Relaxed crystal structures

Sc3GaO6 (P1), relaxed in r2SCAN:
{"group": "P1", "cell": {"a": 6.141, "b": 6.128, "c": 6.081, "alpha": 92.34, "beta": 92.92, "gamma": 92.69}, "sites": [["Ga", "1a", 0, 0, 0], ["Ga", "1a", 0.2273, 0.4229, 0.9468], ["Sc", "1a", 0.4998, 0.4915, 0.4997], ["Sc", "1a", 0.9379, 0.2404, 0.4353], ["Sc", "1a", 0.4244, 0.9307, 0.2355], ["Sc", "1a", 0.7562, 0.5663, 0.0563], ["Sc", "1a", 0.0638, 0.7513, 0.5748], ["Sc", "1a", 0.5699, 0.0602, 0.751], ["O", "1a", 0.0464, 0.692, 0.9137], ["O", "1a", 0.9043, 0.0257, 0.6912], ["O", "1a", 0.3075, 0.1088, 0.9594], ["O", "1a", 0.69, 0.9, 0.0327], ["O", "1a", 0.9716, 0.3073, 0.093], ["O", "1a", 0.0936, 0.964, 0.3084], ["O", "1a", 0.4165, 0.5706, 0.1677], ["O", "1a", 0.1846, 0.4155, 0.6195], ["O", "1a", 0.591, 0.1747, 0.4158], ["O", "1a", 0.6045, 0.3993, 0.802], ["O", "1a", 0.818, 0.5694, 0.4064], ["O", "1a", 0.408, 0.8085, 0.5656]]}
